Relaxed point defects in BiInTe3 (P21/m)

Each is one defect in a periodic cell, named by the atoms that it adds and removes. Nearby atoms may have rearranged, and its site needn't be the most stable one. Unless it was free, the lattice is the bulk crystal's, which may come from another functional.

Mo in place of one In atom (Bi10In9MoTe30, charge +3), loosely relaxed in r2SCAN+rVV10:
50
Lattice="-8.1333 8.5592 -0.211 -0.2122 4.2796 11.2129 8.1333 12.8389 0.211" pbc="T T T"
Te -2.131 5.418 0.127
Te -2.083 9.639 0.201
Te -2.154 13.894 0.211
Te 5.988 9.625 0.359
Te 6.037 13.9 0.374
In -3.641 16.061 1.304
In -3.624 7.602 1.388
In -3.599 11.764 1.391
In 4.504 11.75 1.501
In 4.598 16.004 1.555
Te -0.3 20.25 3.547
Te -0.214 3.23 3.555
Te -0.092 7.456 3.55
Te -0.101 11.771 3.564
Te -0.229 16.006 3.636
Te -4.245 7.48 4.012
Te -4.198 11.631 4.041
Te -4.187 16.047 3.977
Te 3.912 11.776 4.16
Te 3.908 16.164 4.157
Bi -6.704 9.574 4.516
Bi 1.661 5.303 4.871
Bi 1.668 9.608 4.902
Bi 1.636 13.919 4.893
Bi 1.461 18.185 4.912
Bi -1.659 7.431 6.134
Bi -1.649 11.782 6.151
Bi -1.926 20.308 6.238
Bi -1.827 15.99 6.263
Bi 6.324 16.08 6.415
Te -4.172 13.618 7.035
Te 3.929 18.421 7.199
Te 3.915 9.549 7.293
Te 3.993 13.988 7.251
Te -0.032 22.472 7.428
Te -0.012 5.371 7.503
Te 0.01 13.856 7.516
Te -0.127 18.155 7.544
Te -0.098 9.596 7.584
Te -4.291 9.65 7.749
In -4.578 14.078 9.66
In 3.528 18.101 9.836
In 3.395 13.92 9.906
In 3.394 9.653 9.968
Mo -4.687 9.665 10.162
Te -6.12 11.775 10.743
Te -6.188 16.024 10.904
Te 1.924 16.114 11.024
Te 2.033 20.392 10.979
Te 1.899 11.806 11.06

Mo in place of one In atom (Bi10In9MoTe30, charge +1, atomic moments summing to 1.8 μB), loosely relaxed in r2SCAN+rVV10:
50
Lattice="-8.1333 8.5592 -0.211 -0.2122 4.2796 11.2129 8.1333 12.8389 0.211" pbc="T T T"
Te -2.284 9.535 0.166
Te -2.072 13.877 0.201
Te -2.037 18.266 0.216
Te 5.899 14.064 0.391
In -4.077 7.505 1.114
In -3.644 11.757 1.281
In -3.496 16.085 1.307
In 4.131 16.12 1.343
In 4.563 11.837 1.551
Te -0.088 7.466 3.626
Te -0.057 11.766 3.597
Te -0.11 16.018 3.666
Te -4.218 7.468 3.846
Te -0.167 3.17 3.907
Te -4.115 16.049 3.95
Te -0.192 20.293 3.904
Te -4.174 11.742 3.953
Te 3.981 16.082 4.065
Te 4.041 11.776 4.224
Bi -6.379 9.573 4.869
Bi 1.73 9.62 4.903
Bi 1.754 13.914 4.911
Bi 1.702 5.345 4.986
Bi 1.68 18.13 4.997
Bi -1.655 7.504 6.209
Bi -1.645 11.748 6.19
Bi -1.72 15.955 6.274
Bi -1.737 20.185 6.513
Bi 6.451 16.098 6.736
Te -4.079 13.774 7.006
Te -4.269 9.535 7.242
Te 4.083 18.21 7.207
Te 4.059 9.534 7.265
Te 4.102 13.909 7.282
Te 0.018 9.63 7.553
Te 0.037 13.802 7.551
Te 0.034 5.527 7.652
Te 0.041 18 7.686
Te 0.097 22.457 7.887
Mo -5.726 9.668 9.382
In -4.761 14.042 9.612
In 3.415 18.159 9.844
In 3.503 9.699 9.93
In 3.529 13.982 9.938
Te -6.588 11.99 10.549
Te -3.247 9.687 10.756
Te 1.596 20.212 10.798
Te 1.911 7.596 11.012
Te 2.04 11.843 11.057
Te 1.967 16.069 11.078

Mo in place of one In atom (Bi10In9MoTe30, charge -1, atomic moments summing to 1.8 μB), loosely relaxed in r2SCAN+rVV10:
50
Lattice="-8.1333 8.5592 -0.211 -0.2122 4.2796 11.2129 8.1333 12.8389 0.211" pbc="T T T"
Te -2.362 9.546 0.036
Te -2.075 13.904 0.156
Te 5.738 14.106 0.324
Te 6.075 9.76 0.427
In -4.055 7.436 1.119
In -3.657 11.749 1.177
In -3.473 16.1 1.299
In 4.089 16.199 1.363
In 4.512 11.89 1.533
Te 0.012 11.756 3.654
Te -0.023 16.002 3.734
Te -0.076 7.492 3.772
Te -0.037 20.229 3.844
Te -0.085 3.177 3.89
Te -4.018 7.369 3.914
Te -4.067 11.822 3.867
Te -4.07 16.055 3.947
Te 4.069 16.033 4.104
Te 4.113 11.773 4.223
Bi -6.161 9.574 4.718
Bi 1.742 5.333 5.044
Bi 1.762 9.627 4.982
Bi 1.812 13.891 4.983
Bi 1.864 18.118 5.055
Bi -1.665 11.737 6.237
Bi -1.735 7.501 6.335
Bi -1.688 15.964 6.299
Bi -1.58 20.197 6.428
Bi 6.514 16.072 6.706
Te -4.063 13.83 7.04
Te -4.137 9.653 7.092
Te 4.118 9.569 7.273
Te 4.169 13.852 7.32
Te 4.1 18.145 7.353
Te 0.042 9.661 7.601
Te 0.047 13.825 7.604
Te 0.051 5.453 7.686
Te 0.079 18.025 7.697
Te 0.27 22.407 7.699
Mo -5.704 9.604 9.287
In -5.004 13.873 9.611
In 3.476 9.69 9.909
In 3.502 14.025 9.945
In 3.045 18.306 9.896
Te -3.255 9.635 10.636
Te -6.645 11.747 10.629
Te 1.857 7.607 10.98
Te 1.425 20.404 11.026
Te 2.048 11.844 11.066
Te 1.872 16.009 11.15

Mo in place of one In atom (Bi10In9MoTe30, charge -3, atomic moments summing to 1.9 μB), relaxed in r2SCAN+rVV10:
50
Lattice="-8.1333 8.5592 -0.211 -0.2122 4.2796 11.2129 8.1333 12.8389 0.211" pbc="T T T"
Te -2.239 13.932 0.094
Te 5.643 14.028 0.201
Te 5.907 9.779 0.363
In -3.96 7.507 0.99
In -3.772 11.771 1.166
In -3.6 16.124 1.256
In 4.232 16.176 1.321
In 4.392 11.923 1.512
Te 0.192 7.37 3.575
Te 0.179 3.207 3.676
Te 0.046 11.729 3.728
Te -4.087 7.382 3.75
Te -3.938 11.706 3.894
Te 0.054 15.965 3.869
Te -3.935 16.045 3.96
Te -0.055 20.245 4.022
Te 4.079 16.017 4.08
Te 4.174 11.763 4.226
Bi -6.19 9.588 4.897
Bi 2.025 5.281 5.032
Bi 1.774 9.582 5.023
Bi 1.918 13.802 5.121
Bi 1.895 18.117 5.167
Bi -1.691 6.926 5.861
Bi 6.409 16.59 6.109
Bi -1.555 11.607 6.331
Bi -1.688 15.874 6.375
Bi -1.473 20.294 6.656
Te -4.029 9.566 7.139
Te -3.901 13.748 7.138
Te 4.15 9.553 7.294
Te 4.21 13.979 7.354
Te 4.007 18.256 7.5
Te 0.158 9.54 7.581
Te 0.255 5.37 7.652
Te 0.1 13.779 7.673
Te 0.1 18.01 7.816
Te 0.324 22.505 7.799
Mo -5.56 9.605 9.316
In -5.451 13.971 9.469
In 3.244 9.732 9.847
In 3.285 14.061 9.893
In 2.587 18.357 9.868
Te -3.042 9.671 10.732
Te -6.636 11.658 10.758
Te 1.682 7.753 11.122
Te 1.886 11.889 11.088
Te -2.698 13.926 11.12
Te 1.69 15.995 11.238
Te 1.456 20.598 11.232

Mo in place of one In atom (Bi10In9MoTe30, charge -2, atomic moments summing to 0.9 μB), loosely relaxed in r2SCAN+rVV10:
50
Lattice="-8.1333 8.5592 -0.211 -0.2122 4.2796 11.2129 8.1333 12.8389 0.211" pbc="T T T"
Te -2.328 9.505 0.027
Te -2.062 13.898 0.145
Te 5.783 14.068 0.394
Te 6.076 9.73 0.465
In -4.119 7.384 1.071
In -3.592 11.713 1.178
In -3.465 16.069 1.326
In 4.073 16.234 1.438
In 4.513 11.87 1.556
Te -0.008 11.757 3.668
Te 0.002 15.988 3.748
Te -0.123 3.24 3.808
Te -0.111 7.532 3.76
Te -4.071 11.874 3.848
Te -0.066 20.186 3.819
Te -4.036 7.339 3.894
Te -4.088 16.079 3.962
Te 4.079 11.746 4.241
Te 4.061 15.972 4.252
Bi -6.176 9.59 4.574
Bi 1.675 5.364 5.011
Bi 1.717 9.641 5.013
Bi 1.819 13.872 5.039
Bi 1.867 18.115 5.078
Bi -1.714 11.762 6.247
Bi -1.831 7.521 6.326
Bi -1.701 15.985 6.305
Bi -1.561 20.221 6.427
Bi 6.45 16.1 6.619
Te -4.195 9.697 6.983
Te -4.088 13.872 7.013
Te 4.083 9.56 7.3
Te 4.167 13.843 7.384
Te 4.073 18.169 7.404
Te 0.011 5.46 7.628
Te -0.024 9.662 7.614
Te 0.005 13.851 7.642
Te 0.266 22.43 7.561
Te 0.075 18.045 7.704
Mo -5.757 9.609 9.165
In -4.96 13.861 9.608
In 3.457 9.665 9.931
In 3.487 14 10
In 3.12 18.362 9.99
Te -3.401 9.624 10.501
Te -6.666 11.732 10.492
Te 1.441 20.499 10.942
Te 1.885 7.571 11.023
Te 2.038 11.812 11.116
Te 1.882 16.032 11.154

Mo in place of one In atom (Bi10In9MoTe30, atomic moments summing to 2.5 μB), loosely relaxed in r2SCAN+rVV10:
50
Lattice="-8.1333 8.5592 -0.211 -0.2122 4.2796 11.2129 8.1333 12.8389 0.211" pbc="T T T"
Te -2.365 9.505 0.101
Te -2.084 13.857 0.177
Te 5.809 14.07 0.334
Te 6.061 9.711 0.413
In -4.063 7.439 1.129
In -3.678 11.731 1.227
In -3.503 16.064 1.292
In 4.131 16.144 1.373
In 4.504 11.853 1.501
Te -0.045 11.764 3.625
Te -0.09 7.484 3.699
Te -0.079 16.018 3.681
Te -0.149 3.189 3.932
Te -4.147 7.444 3.864
Te -4.149 11.794 3.906
Te -4.104 16.059 3.941
Te -0.136 20.286 3.864
Te 4.024 16.082 4.104
Te 4.057 11.787 4.187
Bi -6.304 9.587 4.811
Bi 1.733 9.637 4.926
Bi 1.77 13.91 4.929
Bi 1.719 5.357 5.034
Bi 1.751 18.139 4.996
Bi -1.686 11.746 6.211
Bi -1.697 7.519 6.282
Bi -1.705 15.972 6.28
Bi -1.666 20.211 6.474
Bi 6.479 16.084 6.76
Te -4.079 13.833 7.041
Te -4.154 9.596 7.086
Te 4.095 9.573 7.245
Te 4.13 13.875 7.275
Te 4.076 18.166 7.262
Te 0.024 9.657 7.571
Te 0.037 13.82 7.56
Te 0.036 5.504 7.694
Te 0.06 18.029 7.677
Te 0.184 22.433 7.817
Mo -5.617 9.653 9.328
In -4.955 13.892 9.621
In 3.496 9.673 9.9
In 3.501 13.988 9.915
In 3.208 18.284 9.859
Te -6.648 11.836 10.7
Te -3.163 9.66 10.763
Te 1.873 7.593 10.977
Te 2.038 11.825 11.039
Te 1.523 20.339 10.958
Te 1.906 16.043 11.052

Mo in place of one In atom (Bi10In9MoTe30, charge +2, atomic moments summing to 1 μB), loosely relaxed in r2SCAN+rVV10:
50
Lattice="-8.1333 8.5592 -0.211 -0.2122 4.2796 11.2129 8.1333 12.8389 0.211" pbc="T T T"
Te -2.038 5.408 0.247
Te -2.108 9.625 0.184
Te -2.151 13.885 0.191
Te 5.987 9.626 0.36
Te 6.026 13.915 0.353
In -3.626 16.048 1.3
In -3.627 7.58 1.386
In -3.604 11.751 1.366
In 4.512 11.771 1.483
In 4.566 16.015 1.522
Te -0.254 20.252 3.547
Te -0.198 3.22 3.568
Te -0.116 7.456 3.605
Te -0.134 11.765 3.618
Te -0.205 16.017 3.661
Te -4.216 7.496 4.029
Te -4.187 11.65 4.027
Te -4.176 16.017 3.967
Te 3.92 11.788 4.138
Te 3.9 16.123 4.139
Bi -6.689 9.582 4.556
Bi 1.66 5.295 4.893
Bi 1.669 9.605 4.926
Bi 1.622 13.909 4.922
Bi 1.52 18.189 4.932
Bi -1.676 7.448 6.192
Bi -1.686 11.76 6.211
Bi -1.907 20.307 6.217
Bi -1.826 16.001 6.272
Bi 6.285 16.075 6.416
Te -4.186 13.693 7.05
Te 3.95 18.347 7.214
Te 3.944 9.553 7.277
Te 3.975 13.959 7.255
Te -0.073 22.466 7.43
Te -0.028 5.352 7.51
Te -0.019 13.854 7.546
Te -0.114 18.171 7.547
Te -0.022 9.598 7.558
Te -4.262 9.754 7.663
In -4.682 13.949 9.704
In 3.394 9.627 9.946
In 3.389 13.944 9.913
In 3.453 18.207 9.868
Mo -4.538 9.668 10.124
Te -6.146 11.689 10.801
Te -6.2 16.021 10.894
Te 1.917 16.127 11.029
Te 2 20.474 10.978
Te 1.916 11.797 11.052

Mo in place of one In atom (Bi10In9MoTe30, charge +3), relaxed in HSE06:
50
Lattice="-8.1333 8.5592 -0.211 -0.2122 4.2796 11.2129 8.1333 12.8389 0.211" pbc="T T T"
Te -2.156 5.412 0.127
Te -2.132 9.641 0.216
Te -2.191 13.903 0.229
Te 5.953 9.625 0.39
Te 5.99 13.903 0.392
In -3.66 16.06 1.321
In -3.632 7.605 1.408
In -3.625 11.777 1.394
In 4.488 11.745 1.52
In 4.579 16 1.581
Te -0.207 3.253 3.598
Te -0.054 7.468 3.591
Te -0.069 11.784 3.602
Te -0.301 20.256 3.586
Te -0.213 16.017 3.681
Te -4.247 7.484 4.022
Te -4.209 11.67 4.039
Te -4.202 16.076 3.986
Te 3.907 11.787 4.173
Te 3.905 16.177 4.178
Bi -6.722 9.584 4.504
Bi 1.677 5.313 4.889
Bi 1.687 9.62 4.931
Bi 1.64 13.93 4.915
Bi 1.463 18.195 4.926
Bi -1.645 7.421 6.113
Bi -1.641 11.775 6.13
Bi -1.827 15.975 6.242
Bi -1.933 20.295 6.222
Bi 6.316 16.073 6.399
Te -4.18 13.58 7.02
Te 4.002 13.96 7.24
Te 3.93 18.414 7.177
Te 3.938 9.539 7.275
Te -0.05 22.465 7.366
Te -0.026 5.353 7.454
Te -0.12 9.582 7.536
Te -0.009 13.843 7.479
Te -0.15 18.137 7.494
Te -4.278 9.656 7.836
In -4.563 14.085 9.626
In 3.545 18.089 9.808
In 3.412 9.656 9.941
In 3.419 13.917 9.891
Mo -4.699 9.659 10.201
Te -6.083 11.768 10.728
Te -6.152 16.026 10.864
Te 1.937 11.804 11.033
Te 1.966 16.11 11.002
Te 2.069 20.387 10.972

Mo in place of one In atom (Bi10In9MoTe30, charge +2, atomic moments summing to 1 μB), relaxed in HSE06:
50
Lattice="-8.1333 8.5592 -0.211 -0.2122 4.2796 11.2129 8.1333 12.8389 0.211" pbc="T T T"
Te -2.155 9.624 0.208
Te -2.19 13.89 0.21
Te -2.076 5.41 0.265
Te 5.95 9.628 0.387
Te 5.984 13.915 0.379
In -3.646 16.048 1.311
In -3.654 7.584 1.411
In -3.631 11.76 1.374
In 4.493 11.769 1.502
In 4.534 16.011 1.536
Te -0.184 3.231 3.618
Te -0.24 20.272 3.595
Te -0.085 7.464 3.65
Te -0.105 11.773 3.663
Te -0.189 16.034 3.703
Te -4.193 11.687 4.032
Te -4.183 16.037 3.975
Te -4.218 7.504 4.051
Te 3.92 11.807 4.152
Te 3.9 16.138 4.154
Bi -6.702 9.593 4.583
Bi 1.67 5.301 4.918
Bi 1.688 9.615 4.948
Bi 1.627 13.924 4.943
Bi 1.523 18.201 4.951
Bi -1.668 7.451 6.182
Bi -1.669 11.741 6.202
Bi -1.911 20.295 6.2
Bi -1.824 15.99 6.251
Bi 6.272 16.064 6.399
Te -4.189 13.645 7.04
Te 3.983 13.933 7.24
Te 3.952 18.33 7.201
Te 3.956 9.539 7.262
Te -0.119 22.456 7.397
Te -0.053 5.333 7.465
Te -0.012 9.586 7.516
Te -0.037 13.841 7.509
Te -0.137 18.156 7.498
Te -4.279 9.793 7.654
In -4.67 13.932 9.688
In 3.411 9.629 9.924
In 3.41 13.939 9.895
In 3.469 18.211 9.851
Mo -4.511 9.662 10.086
Te -6.093 11.662 10.78
Te -6.163 16.019 10.854
Te 2.048 20.486 10.949
Te 1.952 11.793 11.022
Te 1.959 16.123 11.001

Mo in place of one In atom (Bi10In9MoTe30, charge +1, atomic moments summing to 1.8 μB), relaxed in HSE06:
50
Lattice="-8.1333 8.5592 -0.211 -0.2122 4.2796 11.2129 8.1333 12.8389 0.211" pbc="T T T"
Te -2.327 9.548 0.185
Te -2.123 13.88 0.226
Te 6.047 9.702 0.445
Te 5.849 14.054 0.402
In -4.095 7.52 1.13
In -3.673 11.759 1.304
In -3.533 16.083 1.319
In 4.113 16.111 1.352
In 4.53 11.832 1.559
Te -0.057 7.486 3.675
Te -0.032 11.781 3.653
Te -0.097 16.02 3.706
Te -0.14 3.178 3.95
Te -4.246 7.484 3.856
Te -0.176 20.311 3.949
Te -4.192 11.766 3.975
Te -4.133 16.068 3.962
Te 3.971 16.101 4.074
Te 4.035 11.79 4.237
Bi -6.379 9.581 4.902
Bi 1.745 9.636 4.925
Bi 1.768 13.93 4.931
Bi 1.707 5.35 5.004
Bi 1.677 18.136 5.004
Bi -1.644 7.495 6.199
Bi -1.634 11.74 6.184
Bi -1.723 15.948 6.251
Bi -1.721 20.194 6.503
Bi 6.47 16.071 6.729
Te -4.088 13.753 6.991
Te 4.078 9.536 7.245
Te 4.089 18.187 7.182
Te -4.29 9.517 7.261
Te 4.108 13.892 7.258
Te 0.006 9.613 7.517
Te 0.017 13.799 7.505
Te 0.023 5.51 7.619
Te 0.022 17.99 7.634
Te 0.117 22.45 7.859
Mo -5.692 9.668 9.394
In -4.747 14.043 9.591
In 3.43 18.151 9.809
In 3.518 9.699 9.902
In 3.545 13.971 9.909
Te -6.548 11.981 10.524
Te -3.272 9.692 10.803
Te 1.642 20.213 10.76
Te 1.949 7.598 10.983
Te 2.067 11.836 11.022
Te 2 16.058 11.034

Mo in place of one In atom (Bi10In9MoTe30, atomic moments summing to 2.6 μB), relaxed in HSE06:
50
Lattice="-8.1333 8.5592 -0.211 -0.2122 4.2796 11.2129 8.1333 12.8389 0.211" pbc="T T T"
Te -2.403 9.514 0.125
Te -2.139 13.865 0.199
Te 6.012 9.71 0.434
Te 5.767 14.07 0.361
In -4.069 7.435 1.128
In -3.71 11.734 1.242
In -3.541 16.068 1.306
In 4.123 16.158 1.384
In 4.481 11.851 1.522
Te -0.062 7.505 3.726
Te -0.029 11.78 3.681
Te -0.061 16.024 3.724
Te -4.178 7.447 3.857
Te -4.174 11.815 3.918
Te -0.117 20.297 3.91
Te -0.121 3.198 3.969
Te -4.118 16.077 3.956
Te 4.012 16.106 4.117
Te 4.046 11.801 4.209
Bi -6.282 9.591 4.845
Bi 1.738 9.647 4.943
Bi 1.719 5.365 5.043
Bi 1.776 13.925 4.955
Bi 1.751 18.144 5.017
Bi -1.689 11.738 6.203
Bi -1.691 7.505 6.253
Bi -1.703 15.964 6.261
Bi -1.648 20.216 6.464
Bi 6.499 16.056 6.742
Te -4.102 13.806 7.034
Te -4.137 9.573 7.105
Te 4.106 9.567 7.222
Te 4.127 13.858 7.258
Te 4.078 18.151 7.25
Te -0.003 9.633 7.527
Te 0.011 13.809 7.519
Te 0.036 18.015 7.638
Te 0.025 5.484 7.65
Te 0.206 22.435 7.781
Mo -5.58 9.664 9.318
In -4.945 13.879 9.615
In 3.235 18.291 9.842
In 3.505 9.671 9.869
In 3.512 13.979 9.893
Te -6.619 11.836 10.705
Te -3.173 9.662 10.77
Te 1.904 7.59 10.943
Te 1.577 20.34 10.94
Te 2.061 11.816 11.005
Te 1.945 16.049 11.016

Mo in place of one In atom (Bi10In9MoTe30, charge -1, atomic moments summing to 1.9 μB), relaxed in HSE06:
50
Lattice="-8.1333 8.5592 -0.211 -0.2122 4.2796 11.2129 8.1333 12.8389 0.211" pbc="T T T"
Te -2.395 9.537 0.073
Te -2.129 13.899 0.182
Te 5.693 14.095 0.343
Te 6.019 9.748 0.448
In -4.071 7.431 1.122
In -3.681 11.743 1.201
In -3.518 16.095 1.312
In 4.073 16.194 1.375
In 4.481 11.88 1.546
Te 0.028 11.767 3.704
Te -0.052 7.516 3.803
Te -0.007 16.013 3.774
Te -0.058 3.194 3.932
Te -4.065 7.379 3.896
Te -4.107 11.836 3.882
Te -0.03 20.24 3.898
Te -4.087 16.072 3.963
Te 4.053 16.062 4.115
Te 4.095 11.794 4.24
Bi -6.149 9.587 4.761
Bi 1.766 9.64 5.004
Bi 1.813 13.904 5.004
Bi 1.733 5.351 5.054
Bi 1.862 18.128 5.068
Bi -1.667 11.727 6.221
Bi -1.741 7.486 6.306
Bi -1.677 15.964 6.278
Bi -1.555 20.206 6.431
Bi 6.534 16.059 6.688
Te -4.084 13.81 7.036
Te -4.116 9.634 7.067
Te 4.133 9.562 7.251
Te 4.164 13.844 7.293
Te 4.103 18.138 7.34
Te 0.035 5.442 7.64
Te 0.014 9.648 7.558
Te 0.017 13.82 7.56
Te 0.077 18.011 7.657
Te 0.307 22.404 7.681
Mo -5.634 9.608 9.263
In -4.973 13.853 9.609
In 3.488 9.687 9.878
In 3.511 14.01 9.914
In 3.062 18.318 9.882
Te -6.602 11.747 10.621
Te -3.247 9.64 10.704
Te 1.901 7.592 10.944
Te 2.068 11.834 11.032
Te 1.474 20.423 11.014
Te 1.908 16.004 11.104

Mo in place of one In atom (Bi10In9MoTe30, charge -3), relaxed in HSE06:
50
Lattice="-8.1333 8.5592 -0.211 -0.2122 4.2796 11.2129 8.1333 12.8389 0.211" pbc="T T T"
Te -2.491 9.579 -0.059
Te -2.235 13.921 0.125
Te 5.53 14.045 0.306
Te 5.897 9.769 0.44
In -4.108 7.415 0.981
In -3.743 11.734 1.169
In -3.613 16.105 1.28
In 3.915 16.142 1.398
In 4.314 11.889 1.525
Te -4.009 7.38 3.788
Te -0.003 7.533 3.818
Te 0.052 11.763 3.783
Te 0.112 15.996 3.836
Te -0.003 3.3 3.86
Te -4.01 11.921 3.867
Te -4.043 16.122 3.957
Te 0.037 20.17 3.961
Te 4.119 11.762 4.245
Te 4.126 15.925 4.185
Bi -6.065 9.628 4.636
Bi 1.822 5.387 5.049
Bi 1.806 9.648 5.083
Bi 1.953 13.86 5.099
Bi 2.048 18.107 5.103
Bi -1.781 7.422 6.256
Bi -1.595 11.729 6.301
Bi -1.613 15.93 6.278
Bi -1.354 20.176 6.532
Bi 6.548 16.129 6.575
Te -4.007 13.889 7.016
Te -4.196 9.765 7.076
Te 4.12 9.512 7.31
Te 4.213 13.826 7.368
Te 4.252 18.124 7.355
Te 0.091 5.453 7.634
Te 0.01 9.608 7.616
Te 0.392 22.398 7.578
Te 0.032 13.839 7.658
Te 0.235 17.954 7.725
Mo -5.728 9.521 9.212
In -5.183 13.937 9.484
In 2.737 18.39 9.777
In 3.322 9.686 9.875
In 3.362 14.048 9.924
Te -6.612 11.673 10.447
Te -3.408 9.54 10.634
Te 1.763 7.626 11.036
Te 1.942 11.848 11.045
Te 1.286 20.642 11.072
Te 1.725 15.947 11.177

Mo in place of one In atom (Bi10In9MoTe30, charge -2, atomic moments summing to 1.2 μB), relaxed in HSE06:
50
Lattice="-8.1333 8.5592 -0.211 -0.2122 4.2796 11.2129 8.1333 12.8389 0.211" pbc="T T T"
Te -2.443 9.528 0.028
Te -2.194 13.9 0.154
Te 5.648 14.049 0.389
Te 5.913 9.739 0.451
In -4.039 7.361 1.001
In -3.727 11.73 1.187
In -3.603 16.075 1.305
In 4.112 16.236 1.434
In 4.382 11.869 1.575
Te -0.051 7.534 3.737
Te 0.004 11.772 3.731
Te -0.048 3.243 3.815
Te -4.093 7.271 3.758
Te 0.013 15.997 3.842
Te -4.09 11.881 3.865
Te -4.088 16.088 3.968
Te -0.098 20.172 4.004
Te 4.042 15.957 4.208
Te 4.083 11.777 4.277
Bi -6.134 9.567 4.622
Bi 1.71 5.374 4.995
Bi 1.747 9.646 5.01
Bi 1.862 13.86 5.083
Bi 1.867 18.099 5.137
Bi -1.77 7.407 6.245
Bi -1.664 11.722 6.252
Bi -1.672 15.952 6.321
Bi 6.454 16.22 6.491
Bi -1.463 20.258 6.605
Te -4.092 9.611 6.948
Te -4.094 13.832 6.997
Te 4.126 9.568 7.255
Te 4.162 13.898 7.351
Te 4.101 18.19 7.411
Te 0.064 5.432 7.602
Te -0.013 9.603 7.555
Te -0.004 13.818 7.641
Te 0.422 22.451 7.584
Te 0.106 17.982 7.749
Mo -5.562 9.65 9.161
In -5.037 13.876 9.542
In 3.411 9.687 9.854
In 3.376 14.03 9.932
In 2.978 18.387 9.945
Te -3.192 9.601 10.603
Te -6.596 11.759 10.603
Te 1.848 7.587 10.947
Te 1.974 11.813 11.04
Te 1.521 20.616 11.026
Te 1.804 16.037 11.156
